Relaxed structures from a DFT study of interstitial H near the interface of amorphous SiO2 on amorphous InGaZnO4

They can include metastable forms and reference structures, such as a clean host or a free molecule. Learned potentials proposed many of the starting structures, and made any amorphous part.

A periodic cell (Ga20HIn20O150Si35Zn20, net moment 1 μB), relaxed in r2SCAN:
246
Lattice="11 0 0 0 11 0 0 0 26.3236" pbc="T T T"
O 4.808 10.312 0.032
Si 9.353 10.086 0.124
O 7.664 9.989 0.19
O 9.828 0.554 0.444
O 6.791 1.906 0.441
O 1.563 7.51 0.507
Zn 8.899 2.148 0.605
O 4.696 3.741 0.587
Zn 0.488 5.807 0.61
Ga 6.319 0.172 0.742
O 2.202 2.543 0.749
O 2.163 10.478 0.809
In 5.418 5.812 0.921
O 9.582 6.032 1.019
O 6.668 7.479 1.141
O 10.021 9.037 1.192
In 8.648 7.568 1.93
Ga 0.916 8.718 1.923
Zn 3.019 3.909 2.003
In 1.915 1.025 2.201
O 9.081 3.24 2.179
O 1.09 4.756 2.216
O 6.06 10.808 2.499
O 4.309 5.423 2.675
Zn 4.62 9.4 2.688
O 2.7 8.472 2.833
Ga 10.719 3.627 2.87
O 10.96 7.485 3.105
O 0.738 10.268 3.139
O 6.028 2.87 3.182
O 3.519 10.949 3.341
O 0.486 2.038 3.359
Zn 7.878 2.481 3.445
O 3.172 2.56 3.462
Zn 3.672 7.012 3.733
O 8.17 8.564 3.697
Ga 5.567 4.538 3.788
O 7.029 5.658 3.898
Zn 0.801 5.923 3.929
Zn 7.407 10.306 3.864
In 5.035 1.242 4.015
O 8.565 0.841 4.234
O 5.137 8.247 4.234
Ga 2.251 9.859 4.151
O 10.378 4.53 4.509
In 10.644 0.618 4.667
In 9.969 8.195 4.814
O 2.431 6.16 4.949
Zn 6.84 7.429 4.857
Ga 2.543 2.229 5.173
In 8.417 4.935 5.34
O 6.173 10.931 5.287
O 1.751 0.577 5.417
O 4.785 4.614 5.461
O 7.278 3.168 5.631
O 2.671 9.034 5.705
O 10.579 9.856 5.8
O 4.245 1.918 5.948
O 8.613 6.948 5.871
Zn 5.028 9.367 5.934
O 0.223 6.999 6.107
O 10.09 1.848 6.337
O 1.845 3.579 6.272
Zn 10.849 3.643 6.335
Ga 3.152 4.971 6.271
In 7.898 1.218 6.363
Ga 1.936 7.534 6.49
Ga 5.629 3.495 6.734
O 6.196 7.965 6.871
O 9.416 4.754 7.287
In 1.982 10.495 7.261
O 3.192 6.449 7.404
Ga 9.991 6.609 7.479
O 8.114 10.486 7.53
O 6.122 1.833 7.646
O 4.239 10.156 7.574
Ga 4.493 0.977 7.679
Zn 9.992 9.832 7.66
O 6.475 4.886 7.783
O 3.961 3.935 7.907
Ga 7.496 8.769 7.91
Zn 5.28 6.604 7.982
O 1.593 8.598 8.161
O 2.739 1.269 8.287
O 9.211 8.096 8.298
Zn 10.352 1.653 8.353
O 8.472 2.21 8.495
Ga 2.393 3.061 8.492
O 0.308 10.976 8.486
Ga 7.937 4.021 8.605
O 0.395 6.117 8.728
O 0.552 3.228 8.782
Ga 6.837 1.435 9.418
In 2.259 6.974 9.387
O 4.378 7.606 9.471
Ga 10.77 4.674 9.648
O 6.828 9.009 9.631
O 5.036 0.697 9.711
In 4.765 9.602 9.72
Zn 4.896 4.205 9.811
O 8.933 4.945 9.88
O 6.613 3.224 10.048
Zn 0.896 9.646 9.979
O 3.168 3.085 10.283
O 3.376 5.622 10.613
O 6.188 5.87 10.702
O 2.828 10.092 10.711
In 3.097 1.116 10.85
O 10.258 10.296 10.849
O 7.588 0.642 10.931
In 8.326 9.572 10.931
O 1.355 8.004 11.095
Ga 7.948 5.851 11.18
O 0.465 4.963 11.347
Ga 4.721 6.782 11.257
O 9.693 2.495 11.402
Zn 2.315 4.279 11.546
O 8.938 7.319 11.674
Ga 10.509 0.882 11.771
O 1.223 1.553 11.86
In 7.674 2.571 11.874
O 4.758 8.527 12.01
In 0.136 6.903 12.366
Zn 10.358 3.894 12.59
O 7.859 4.606 12.573
In 2.677 8.923 12.673
O 5.732 2.689 12.86
O 7.554 9.458 12.902
O 3.581 1.177 12.958
O 4.495 5.818 13.096
O 9.917 0.061 13.406
O 2.459 4.153 13.491
O 2.129 6.868 13.452
Ga 5.754 9.136 13.518
In 6.081 4.593 13.643
Zn 8.525 7.876 13.581
O 5.884 0.125 13.695
Si 4.997 1.47 13.673
O 10.248 5.539 13.707
O 10.402 8.403 13.705
O 1.375 10.184 13.7
Zn 7.901 0.173 13.786
In 1.776 1.97 13.862
Si 3.064 5.625 13.934
O 8.167 2.07 14.068
O 10.78 2.711 14.08
Si 10.85 9.903 14.12
O 6.643 7.632 14.384
O 4.088 9.106 14.479
Si 9.44 2.544 14.982
O 4.65 2.084 15.13
Si 9.794 5.45 15.249
O 6.398 5.206 15.516
O 3.445 5.622 15.518
O 8.671 6.628 15.502
O 9.109 4.024 15.576
Si 7.02 6.667 15.654
O 10.449 10.049 15.704
O 1.761 1.736 15.841
Si 4.021 9.514 16.057
O 9.682 1.536 16.22
O 0.079 5.684 16.182
O 5.381 10.363 16.316
O 2.665 10.295 16.414
O 7.921 10.646 16.371
Si 9.513 10.983 16.62
Si 4.8 2.203 16.744
Si 2.306 0.782 16.985
Si 3.633 5.072 17.036
O 6.287 1.653 17.129
O 4.532 3.738 17.084
O 6.624 7.327 17.064
O 4.149 8.277 17.071
Si 6.548 0.047 17.182
O 3.725 1.336 17.564
O 2.14 4.835 17.625
Si 0.658 5.496 17.666
Si 5.242 7.441 17.913
O 4.493 6.018 18.045
O 1.29 0.711 18.233
O 9.855 10.753 18.171
O 0.753 6.992 18.291
O 10.655 4.576 18.541
O 6.57 10.532 18.707
H 5.908 3.82 18.777
Si 10.903 0.641 19.043
O 10.182 2.07 19.25
O 5.737 8.107 19.31
O 5.837 3.346 19.61
Si 1.332 7.351 19.747
O 2.746 8.137 19.661
Si 10.44 3.563 19.785
Si 5.935 9.63 19.892
O 3.261 3.834 20.35
O 4.426 10.05 20.321
O 1.582 5.96 20.509
O 0.172 10.956 20.466
O 0.313 8.311 20.561
O 0.768 3.49 20.691
Si 4.832 3.941 20.715
O 9.207 4.081 20.716
O 5.075 5.532 20.927
Si 3.414 8.937 20.913
Si 1.962 4.491 21.043
O 6.803 9.767 21.235
Si 0.649 9.701 21.349
O 2.235 9.726 21.677
O 4.121 7.846 21.896
O 5.072 3.111 22.079
Si 5.029 6.535 22.178
Si 8.91 3.964 22.303
O 6.553 6.979 22.412
O 7.647 3.013 22.583
O 2.147 4.683 22.631
O 6.138 0.843 22.821
O 10.907 9.772 22.758
Si 6.827 10.376 22.764
O 8.961 8.04 22.854
Si 6.196 2.438 23.017
O 10.258 3.45 23.024
O 8.599 5.415 23.013
O 8.411 10.614 23.074
Si 7.914 6.885 23.235
Si 9.491 9.471 23.429
O 4.47 5.684 23.466
O 6.169 9.383 23.831
Si 3.002 5.105 23.922
O 5.845 2.847 24.547
Si 10.636 3.454 24.604
O 2.354 6.394 24.684
O 0.811 2.373 24.837
O 3.023 3.758 24.834
O 7.626 6.925 24.838
O 9.728 9.425 25.014
O 3.065 0.969 25.136
O 2.861 9.121 25.071
O 10.957 4.947 25.195
O 9.196 3.172 25.335
Si 2.315 2.409 25.456
In 6.218 8.47 25.642
In 8.749 5.27 25.66
Si 2.763 7.605 25.696
Si 3.202 10.508 25.893
Si 6.005 3.212 26.116
O 4.313 7.293 26.179
O 6.918 4.563 26.317

A periodic cell (Ga20HIn20O150Si35Zn20, net moment 1 μB), relaxed in r2SCAN:
246
Lattice="11 0 0 0 11 0 0 0 26.3236" pbc="T T T"
O 4.783 10.315 0.007
Si 9.323 10.068 0.111
O 7.631 9.979 0.159
O 9.783 0.549 0.375
O 6.74 1.893 0.367
O 1.552 7.487 0.49
Zn 8.865 2.143 0.605
O 4.643 3.742 0.552
Zn 0.471 5.79 0.605
Ga 6.292 0.165 0.733
O 2.162 2.531 0.724
O 2.14 10.469 0.799
In 5.401 5.803 0.949
O 9.573 6.031 1.013
O 6.672 7.456 1.144
O 9.995 9.043 1.197
Ga 0.911 8.708 1.928
Zn 2.988 3.897 2.003
In 8.649 7.556 1.962
In 1.909 1.016 2.204
O 9.046 3.243 2.165
O 1.067 4.745 2.206
O 6.066 10.79 2.489
O 4.295 5.399 2.684
Zn 4.632 9.379 2.722
O 2.691 8.455 2.832
Ga 10.686 3.623 2.868
O 10.938 7.475 3.102
O 0.739 10.257 3.132
O 6.01 2.86 3.158
O 0.442 2.02 3.314
O 3.523 10.929 3.329
O 3.143 2.539 3.446
Zn 7.867 2.495 3.475
Zn 3.659 6.995 3.745
O 8.158 8.55 3.72
Ga 5.567 4.524 3.798
O 7.029 5.647 3.921
Zn 0.792 5.913 3.933
Zn 7.408 10.297 3.88
In 5.042 1.22 4.009
O 8.561 0.836 4.235
Ga 2.248 9.851 4.154
O 5.131 8.217 4.254
O 10.361 4.53 4.51
In 10.645 0.62 4.665
In 9.962 8.19 4.827
O 2.419 6.148 4.946
Zn 6.827 7.407 4.9
Ga 2.568 2.228 5.181
O 6.158 10.897 5.286
O 1.761 0.578 5.392
In 8.404 4.943 5.397
O 4.775 4.598 5.461
O 7.283 3.154 5.592
O 2.672 9.022 5.71
O 10.623 9.849 5.786
O 4.272 1.911 5.927
O 8.606 6.96 5.908
Zn 5.018 9.32 5.962
O 0.204 7.001 6.123
O 10.103 1.868 6.322
O 1.871 3.571 6.287
Zn 10.873 3.659 6.336
Ga 3.162 4.991 6.293
In 7.915 1.236 6.364
Ga 1.91 7.537 6.516
Ga 5.638 3.505 6.74
O 6.202 7.935 6.925
In 1.996 10.502 7.247
O 9.45 4.762 7.319
O 3.045 6.405 7.451
Ga 9.996 6.63 7.519
O 8.177 10.492 7.464
O 6.145 1.83 7.644
O 4.255 10.154 7.581
Ga 4.518 0.974 7.663
O 6.587 4.902 7.687
Zn 10.044 9.833 7.651
O 4.006 3.915 7.916
Ga 7.517 8.816 7.862
O 2.763 1.267 8.225
O 1.589 8.627 8.183
Zn 10.369 1.666 8.342
Zn 5.626 6.599 8.328
O 9.215 8.131 8.325
O 0.33 0.005 8.47
O 8.493 2.204 8.497
Ga 2.404 3.039 8.467
Ga 7.971 4.019 8.606
O 0.568 3.246 8.77
O 0.353 6.162 8.798
Ga 6.841 1.449 9.448
In 2.281 6.959 9.4
O 4.354 7.624 9.498
O 6.831 9.09 9.572
O 5.055 0.709 9.728
Ga 10.774 4.67 9.665
In 4.755 9.611 9.714
Zn 4.85 4.13 9.825
O 6.624 3.287 9.961
O 8.937 4.881 9.958
Zn 0.944 9.652 9.959
O 3.152 3.045 10.268
O 6.266 6.083 10.437
O 3.466 5.571 10.602
In 8.389 9.568 10.832
O 2.852 10.124 10.752
O 10.32 10.314 10.837
O 7.685 0.696 10.942
In 3.179 1.129 10.977
O 1.382 8.012 11.088
Ga 7.916 5.857 11.213
O 0.538 4.973 11.334
Ga 4.77 6.742 11.306
O 9.778 2.532 11.417
Zn 2.366 4.268 11.539
O 8.97 7.305 11.643
Ga 10.577 0.898 11.769
In 7.744 2.731 11.794
O 1.28 1.589 11.949
O 4.745 8.491 12.057
In 0.128 6.909 12.326
O 5.729 2.551 12.459
Zn 10.578 3.838 12.614
O 7.611 4.688 12.618
In 2.681 8.938 12.694
O 7.545 9.448 12.751
O 3.615 1.143 13.091
O 4.563 5.726 13.103
O 9.931 0.072 13.371
Zn 7.905 0.251 13.429
O 2.169 6.879 13.393
O 2.45 4.176 13.486
Zn 8.501 7.913 13.523
Ga 5.757 9.201 13.504
Si 5.116 1.539 13.61
O 10.231 5.502 13.644
O 5.937 0.132 13.678
O 10.392 8.4 13.676
O 1.371 10.169 13.761
In 5.947 4.229 13.904
Si 3.101 5.643 13.891
In 1.874 2.023 13.96
O 8.205 2.103 13.981
Si 10.825 9.899 14.107
O 10.849 2.691 14.157
O 6.657 7.779 14.416
O 4.085 9.23 14.516
O 5.115 2.502 14.895
Si 9.441 2.537 14.955
Si 9.742 5.442 15.178
O 8.648 6.637 15.427
O 9.068 4.017 15.532
O 3.39 5.708 15.496
O 6.328 5.312 15.557
Si 7.001 6.737 15.622
O 10.363 10.035 15.676
O 2.082 2.023 15.955
O 0.022 5.676 16.13
Si 4.048 9.706 16.067
O 9.669 1.542 16.213
O 5.346 10.649 16.309
O 2.722 10.512 16.506
O 7.894 10.708 16.532
Si 9.496 10.992 16.631
Si 3.558 5.205 17.013
Si 2.427 0.997 17.105
O 4.396 3.833 17.084
O 6.656 7.409 17.056
O 4.231 8.494 17.109
Si 6.522 0.162 17.252
O 6.36 1.798 17.406
O 2.082 4.974 17.647
Si 0.555 5.518 17.626
Si 4.936 2.502 17.694
O 3.781 1.443 17.947
Si 5.269 7.533 17.878
O 4.433 6.158 17.995
O 1.286 0.947 18.243
O 9.954 10.738 18.156
O 0.537 7.004 18.285
O 10.586 4.533 18.483
O 6.433 10.598 18.769
Si 10.923 0.682 19.041
O 10.069 2.042 19.282
O 5.748 8.104 19.328
O 5.433 3.093 19.358
H 6.343 2.798 19.524
O 2.595 8.134 19.592
Si 10.352 3.553 19.743
Si 1.163 7.378 19.711
Si 5.865 9.62 19.922
O 3.146 3.917 20.338
O 4.339 9.977 20.351
O 1.42 5.998 20.508
O 0.175 8.353 20.538
O 0.269 10.995 20.451
O 0.677 3.493 20.658
Si 4.688 3.871 20.709
O 9.114 4.073 20.673
O 5.25 5.363 20.845
Si 3.324 8.835 20.868
Si 1.812 4.542 21.041
Si 0.603 9.703 21.349
O 6.74 9.786 21.257
O 4.051 7.654 21.729
O 2.178 9.58 21.722
O 5.028 2.946 21.957
Si 5.032 6.424 22.078
Si 8.848 3.953 22.273
O 6.508 6.954 22.375
O 7.563 2.997 22.491
O 2.021 4.686 22.622
O 10.827 9.817 22.734
O 8.912 8.028 22.833
Si 6.765 10.336 22.803
O 6.086 0.809 22.894
Si 6.149 2.403 23.017
O 10.185 3.425 22.995
O 8.54 5.4 22.963
O 8.341 10.588 23.122
Si 7.868 6.869 23.215
O 4.415 5.545 23.312
Si 9.441 9.452 23.435
O 6.095 9.311 23.823
Si 2.946 5.072 23.885
O 5.786 2.918 24.495
Si 10.583 3.446 24.582
O 2.378 6.387 24.648
O 0.758 2.362 24.805
O 2.975 3.72 24.778
O 7.581 6.894 24.812
O 9.704 9.371 25.011
O 3.017 0.95 25.107
O 2.845 9.104 25.061
O 10.921 4.938 25.163
O 9.143 3.171 25.315
Si 2.261 2.385 25.437
In 8.713 5.266 25.681
Si 2.756 7.591 25.689
In 6.191 8.452 25.664
Si 3.176 10.497 25.884
Si 5.954 3.217 26.093
O 4.305 7.271 26.167
O 6.879 4.554 26.312

A periodic cell (Ga20HIn20O150Si35Zn20, charge -1), relaxed in r2SCAN:
246
Lattice="11 0 0 0 11 0 0 0 26.3236" pbc="T T T"
O 4.738 10.282 0.03
Si 9.29 10.048 0.116
O 7.594 9.934 0.159
O 9.718 0.52 0.474
O 6.69 1.879 0.456
O 1.491 7.479 0.511
O 4.595 3.731 0.585
Zn 0.381 5.78 0.614
Ga 6.272 0.133 0.73
Zn 8.814 2.126 0.671
O 2.152 2.495 0.742
O 2.096 10.426 0.813
In 5.336 5.793 0.878
O 9.457 6.055 0.963
O 6.483 7.526 1.201
O 9.947 9.014 1.213
In 8.498 7.58 1.86
Ga 0.899 8.694 1.907
Zn 2.985 3.866 1.981
In 1.907 0.989 2.204
O 9.033 3.236 2.229
O 1.045 4.725 2.206
O 6.066 10.75 2.494
O 4.305 5.394 2.678
Zn 4.657 9.325 2.705
O 2.746 8.431 2.818
Ga 10.691 3.595 2.884
O 0.005 7.448 3.095
O 0.75 10.217 3.141
O 6.002 2.827 3.179
O 0.442 1.989 3.318
O 3.531 10.906 3.318
O 3.135 2.523 3.451
Zn 7.859 2.482 3.521
O 8.153 8.527 3.677
Ga 5.567 4.508 3.773
Zn 3.684 6.974 3.753
O 7.031 5.62 3.92
Zn 0.826 5.885 3.922
Zn 7.421 10.278 3.876
In 5.043 1.182 4.011
Ga 2.274 9.806 4.134
O 8.569 0.812 4.25
O 5.151 8.198 4.297
O 10.386 4.508 4.526
In 10.659 0.591 4.665
In 9.971 8.155 4.76
O 2.444 6.118 4.947
Zn 6.848 7.39 4.901
Ga 2.575 2.199 5.186
O 6.181 10.876 5.29
O 1.764 0.55 5.397
O 4.792 4.569 5.447
In 8.422 4.931 5.382
O 7.321 3.137 5.577
O 2.668 8.999 5.704
O 10.562 9.818 5.754
O 4.277 1.873 5.919
O 8.616 6.947 5.853
Zn 5.059 9.303 5.99
O 0.214 6.994 6.092
O 10.134 1.845 6.32
O 1.892 3.552 6.291
Ga 3.192 4.974 6.298
In 7.952 1.226 6.373
Zn 10.891 3.64 6.353
Ga 1.916 7.515 6.514
Ga 5.668 3.505 6.733
O 6.253 7.943 6.972
O 9.473 4.766 7.291
In 2.03 10.479 7.251
O 3.056 6.392 7.446
Ga 10.03 6.616 7.498
O 8.2 10.503 7.502
O 6.162 1.828 7.611
O 6.627 4.911 7.645
Zn 10.072 9.805 7.636
O 4.271 10.139 7.583
Ga 4.534 0.961 7.671
O 4.034 3.899 7.895
Ga 7.549 8.832 7.925
O 2.768 1.26 8.203
O 1.59 8.612 8.167
O 9.246 8.107 8.287
Zn 10.382 1.645 8.356
Ga 2.416 3.033 8.44
Zn 5.702 6.606 8.378
O 8.518 2.228 8.456
O 0.346 10.983 8.457
Ga 7.992 4.037 8.605
O 0.577 3.243 8.746
O 0.401 6.144 8.758
Ga 6.852 1.48 9.411
In 2.314 6.968 9.399
O 4.38 7.641 9.491
O 6.883 9.101 9.636
O 5.062 0.721 9.687
Ga 10.806 4.676 9.659
Zn 4.864 4.106 9.84
In 4.799 9.617 9.77
O 6.652 3.312 9.919
O 8.974 4.926 9.92
Zn 0.95 9.665 9.988
O 3.151 3.047 10.234
O 6.317 6.121 10.404
O 3.515 5.565 10.567
O 2.872 10.132 10.743
O 7.698 0.715 10.852
In 8.394 9.661 10.948
O 10.344 10.365 10.857
In 3.17 1.14 10.971
O 1.416 8.021 11.075
Ga 7.96 5.871 11.212
O 0.569 4.992 11.315
Ga 4.814 6.745 11.306
O 9.796 2.548 11.406
Zn 2.392 4.279 11.525
O 8.984 7.336 11.657
Ga 10.606 0.931 11.833
In 7.767 2.663 11.827
O 1.306 1.631 11.954
O 4.815 8.528 12.024
O 5.736 2.531 12.333
In 0.18 6.937 12.343
Zn 10.58 3.876 12.607
O 7.644 4.661 12.568
In 2.74 8.962 12.73
O 7.635 9.516 12.883
O 3.634 1.128 13.047
O 4.629 5.737 13.036
O 9.951 0.095 13.408
O 2.506 4.194 13.45
O 2.25 6.89 13.367
Si 5.139 1.561 13.523
Ga 5.806 9.218 13.527
O 5.969 0.165 13.648
O 10.252 5.546 13.614
Zn 8.557 7.908 13.565
O 10.452 8.431 13.677
O 1.401 10.203 13.736
Zn 7.943 0.24 13.842
In 6.009 4.247 13.906
Si 3.182 5.647 13.871
In 1.932 2.054 13.989
O 8.253 2.158 14.032
O 10.892 2.719 14.118
Si 10.868 9.928 14.138
O 6.67 7.753 14.389
O 4.123 9.238 14.488
O 5.126 2.562 14.765
Si 9.518 2.606 14.989
Si 9.843 5.523 15.188
O 3.554 5.668 15.439
O 8.714 6.705 15.402
O 9.184 4.094 15.539
O 6.445 5.311 15.543
Si 7.059 6.756 15.629
O 10.396 10.068 15.696
O 2.083 2.01 15.967
O 0.162 5.818 16.045
Si 4.092 9.711 16.063
O 9.777 1.59 16.21
O 5.421 10.611 16.259
O 7.929 10.829 16.421
O 2.767 10.521 16.459
Si 9.543 0.054 16.66
O 4.469 3.747 17.044
Si 3.68 5.131 16.975
O 6.704 7.45 17.04
Si 2.46 0.989 17.132
O 4.263 8.473 17.069
Si 6.545 0.21 17.236
O 6.326 1.797 17.419
O 2.179 4.964 17.53
Si 0.68 5.583 17.57
Si 4.962 2.525 17.949
O 4.529 6.128 17.936
Si 5.304 7.529 17.866
O 3.795 1.408 17.963
O 1.284 0.864 18.221
O 0.767 7.077 18.214
O 9.927 10.783 18.184
O 10.681 4.672 18.377
H 8.661 3.678 18.702
O 6.512 10.529 18.706
Si 10.933 0.72 19.09
O 5.747 8.106 19.322
O 10.157 2.055 19.397
O 5.25 3.055 19.454
Si 9.906 3.704 19.53
O 2.702 8.254 19.585
Si 1.332 7.382 19.681
Si 5.916 9.626 19.902
O 4.423 10.038 20.401
O 2.921 3.676 20.533
O 1.72 6.037 20.458
O 0.279 8.277 20.535
O 0.275 10.928 20.455
O 0.298 3.812 20.593
Si 4.518 3.755 20.699
O 4.933 5.328 20.827
O 8.948 4.305 20.853
Si 3.383 8.907 20.903
Si 1.616 4.521 21.023
O 6.814 9.764 21.234
Si 0.628 9.647 21.339
O 4.087 7.732 21.787
O 2.204 9.615 21.755
O 4.947 2.999 22.066
Si 4.901 6.364 22.059
Si 8.793 3.972 22.381
O 6.438 6.751 22.387
O 1.779 4.71 22.649
O 7.524 3.014 22.688
O 10.798 9.69 22.711
Si 6.759 10.339 22.768
O 6.066 0.797 22.867
O 8.799 7.983 22.914
Si 6.079 2.398 23.032
O 10.124 3.381 23.086
O 8.326 10.567 23.16
O 8.5 5.364 23.299
O 4.247 5.566 23.338
Si 7.741 6.835 23.299
Si 9.41 9.408 23.436
Si 2.775 5.057 23.847
O 6.052 9.309 23.775
O 5.685 2.799 24.566
Si 10.535 3.375 24.644
O 2.231 6.36 24.681
O 2.867 3.711 24.781
O 0.691 2.271 24.883
O 7.407 6.936 24.898
O 9.711 9.383 25.022
O 2.98 0.922 25.132
O 2.785 9.084 25.067
O 10.893 4.857 25.251
Si 2.213 2.36 25.441
O 9.103 3.12 25.406
In 8.654 5.227 25.601
In 6.064 8.47 25.619
Si 2.668 7.561 25.671
Si 3.126 10.468 25.885
Si 5.901 3.178 26.115
O 4.22 7.244 26.139
O 6.825 4.527 26.321

A periodic cell (Ga20HIn20O150Si35Zn20, charge -1), relaxed in r2SCAN:
246
Lattice="11 0 0 0 11 0 0 0 26.3236" pbc="T T T"
O 6.904 4.542 0.012
O 4.769 10.298 0.04
Si 9.314 10.071 0.101
O 7.625 9.953 0.19
O 9.772 0.541 0.426
O 6.759 1.887 0.469
O 1.518 7.507 0.517
Zn 8.866 2.15 0.608
O 4.68 3.729 0.596
Zn 0.425 5.804 0.588
Ga 6.293 0.148 0.736
O 2.192 2.529 0.752
O 2.13 10.458 0.818
In 5.383 5.793 0.877
O 9.508 6.053 0.954
O 6.591 7.487 1.138
O 9.989 9.04 1.19
In 8.579 7.583 1.866
Ga 0.903 8.719 1.906
Zn 3.009 3.892 1.988
In 1.913 1.016 2.202
O 9.057 3.226 2.199
O 1.053 4.746 2.201
O 6.048 10.768 2.499
O 4.307 5.411 2.667
Zn 4.617 9.366 2.701
O 2.722 8.457 2.834
Ga 10.697 3.615 2.874
O 10.973 7.473 3.093
O 0.738 10.246 3.137
O 6.002 2.836 3.183
O 0.46 2.017 3.337
O 3.514 10.929 3.345
O 3.144 2.545 3.459
Zn 7.859 2.48 3.47
Zn 3.669 6.988 3.743
O 8.15 8.537 3.666
Ga 5.552 4.512 3.777
O 7.014 5.624 3.918
Zn 0.806 5.906 3.909
Zn 7.406 10.282 3.866
In 5.038 1.199 4.022
O 8.555 0.822 4.233
Ga 2.247 9.835 4.152
O 5.136 8.216 4.279
O 10.366 4.523 4.516
In 10.641 0.606 4.656
In 9.951 8.167 4.777
O 2.425 6.13 4.937
Zn 6.832 7.398 4.881
Ga 2.554 2.205 5.18
O 6.175 10.884 5.292
O 1.743 0.556 5.406
O 4.767 4.574 5.447
In 8.399 4.93 5.379
O 7.29 3.144 5.588
O 2.637 9.005 5.711
O 8.589 6.95 5.85
O 10.541 9.835 5.759
O 4.252 1.878 5.927
Zn 5.042 9.309 5.985
O 0.189 6.995 6.096
O 10.108 1.852 6.314
O 1.867 3.556 6.288
Zn 10.866 3.648 6.342
Ga 3.162 4.978 6.288
In 7.922 1.227 6.361
Ga 1.889 7.519 6.515
Ga 5.639 3.504 6.736
O 6.222 7.942 6.965
O 9.445 4.768 7.29
In 1.997 10.479 7.262
O 3.015 6.386 7.446
Ga 10 6.616 7.5
O 8.161 10.507 7.507
O 6.133 1.824 7.613
Zn 10.033 9.818 7.639
O 4.24 10.138 7.575
Ga 4.503 0.959 7.676
O 6.591 4.911 7.657
O 4.006 3.901 7.901
Ga 7.517 8.828 7.922
O 2.737 1.261 8.215
O 1.558 8.61 8.174
O 9.217 8.111 8.283
Zn 10.354 1.652 8.35
Ga 2.387 3.039 8.44
Zn 5.661 6.598 8.37
O 8.49 2.224 8.453
O 0.311 10.986 8.467
Ga 7.955 4.027 8.607
O 0.548 3.247 8.749
O 0.361 6.145 8.77
Ga 6.823 1.464 9.402
In 2.275 6.962 9.402
O 4.346 7.621 9.485
O 6.845 9.072 9.636
O 5.028 0.705 9.682
Ga 10.765 4.674 9.663
Zn 4.833 4.096 9.847
In 4.761 9.6 9.759
O 6.62 3.294 9.923
O 8.932 4.918 9.922
Zn 0.902 9.646 9.989
O 3.115 3.042 10.241
O 6.261 6.081 10.428
O 3.457 5.559 10.58
O 2.826 10.109 10.721
O 7.659 0.691 10.843
In 3.107 1.121 10.943
O 10.296 10.336 10.866
In 8.342 9.644 10.959
O 1.367 8 11.089
Ga 7.909 5.835 11.227
O 0.51 4.978 11.331
Ga 4.762 6.723 11.319
O 9.744 2.529 11.418
Zn 2.34 4.266 11.531
O 8.938 7.293 11.684
Ga 10.548 0.908 11.838
In 7.716 2.629 11.832
O 1.248 1.611 11.947
O 4.762 8.505 12.014
O 5.684 2.494 12.324
In 0.128 6.913 12.366
Zn 10.529 3.86 12.619
O 7.603 4.627 12.588
In 2.684 8.93 12.716
O 7.574 9.489 12.89
O 3.572 1.083 13.019
O 4.56 5.709 13.062
O 9.89 0.069 13.418
O 2.184 6.856 13.39
Si 5.068 1.527 13.506
O 2.438 4.161 13.457
Ga 5.741 9.186 13.527
Zn 8.494 7.881 13.575
O 5.896 0.132 13.661
O 10.245 5.519 13.681
O 10.39 8.405 13.698
O 1.346 10.178 13.71
Zn 7.872 0.197 13.888
In 5.941 4.209 13.9
Si 3.113 5.612 13.898
In 1.882 2.024 13.979
O 8.183 2.123 14.027
O 10.829 2.695 14.124
Si 10.82 9.905 14.133
O 6.598 7.713 14.378
O 4.05 9.155 14.474
O 5.017 2.539 14.737
Si 9.446 2.578 14.975
Si 9.758 5.49 15.227
O 8.627 6.671 15.409
O 6.367 5.269 15.543
O 3.453 5.613 15.476
O 9.098 4.055 15.552
Si 6.968 6.72 15.625
O 10.39 10.055 15.706
O 1.993 1.937 15.96
Si 4.015 9.607 16.054
O 9.698 1.571 16.205
O 0.005 5.769 16.193
O 5.379 10.449 16.243
O 7.879 10.763 16.322
O 2.703 10.448 16.424
Si 9.478 0.028 16.619
O 4.367 3.666 17.048
Si 3.605 5.059 17.011
O 6.605 7.412 17.033
Si 2.419 0.914 17.106
O 4.137 8.372 17.073
Si 6.493 0.133 17.17
O 6.251 1.714 17.268
O 2.092 4.911 17.577
Si 0.619 5.559 17.671
O 3.757 1.312 17.922
Si 4.926 2.443 17.937
Si 5.215 7.475 17.886
O 4.474 6.051 17.963
O 1.235 0.767 18.201
O 9.802 10.805 18.169
O 0.732 7.048 18.309
O 10.634 4.619 18.547
O 6.532 10.496 18.658
Si 10.87 0.686 19.036
O 10.161 2.115 19.267
O 5.69 8.104 19.309
O 5.369 2.913 19.383
O 2.735 8.163 19.712
Si 10.46 3.606 19.804
Si 1.336 7.348 19.774
Si 5.894 9.631 19.867
O 3.314 3.767 20.339
O 4.401 10.083 20.32
O 0.113 10.955 20.444
O 1.582 5.944 20.488
Si 5.01 3.989 20.631
H 6.457 4.429 20.637
O 0.304 8.3 20.593
O 0.796 3.515 20.683
O 9.22 4.112 20.741
O 4.584 5.655 20.921
Si 2.059 4.476 21.003
Si 3.382 8.998 20.951
O 6.773 9.776 21.213
Si 0.604 9.715 21.338
O 2.184 9.805 21.677
O 4.084 7.987 22.014
O 5.032 3.16 22.103
Si 4.892 6.575 22.159
Si 8.861 3.944 22.302
O 6.476 6.902 22.312
O 7.651 2.942 22.619
O 2.146 4.689 22.62
O 10.834 9.758 22.741
Si 6.767 10.382 22.74
O 6.076 0.84 22.823
O 8.87 8.01 22.852
Si 6.142 2.449 22.99
O 10.221 3.451 23.034
O 8.526 5.382 23.075
O 8.35 10.598 23.086
Si 7.798 6.857 23.191
Si 9.422 9.442 23.408
O 4.441 5.763 23.536
O 6.113 9.373 23.806
Si 2.987 5.105 23.906
O 5.831 2.82 24.559
Si 10.606 3.449 24.601
O 2.293 6.362 24.717
O 3.002 3.758 24.844
O 7.49 6.911 24.802
O 0.782 2.373 24.858
O 9.677 9.389 25.001
O 3.028 0.955 25.146
O 2.816 9.107 25.078
O 10.915 4.947 25.191
Si 2.295 2.411 25.45
O 9.174 3.168 25.352
In 8.696 5.274 25.569
In 6.143 8.459 25.604
Si 2.713 7.586 25.693
Si 3.164 10.494 25.892
Si 5.987 3.192 26.112
O 4.259 7.292 26.2
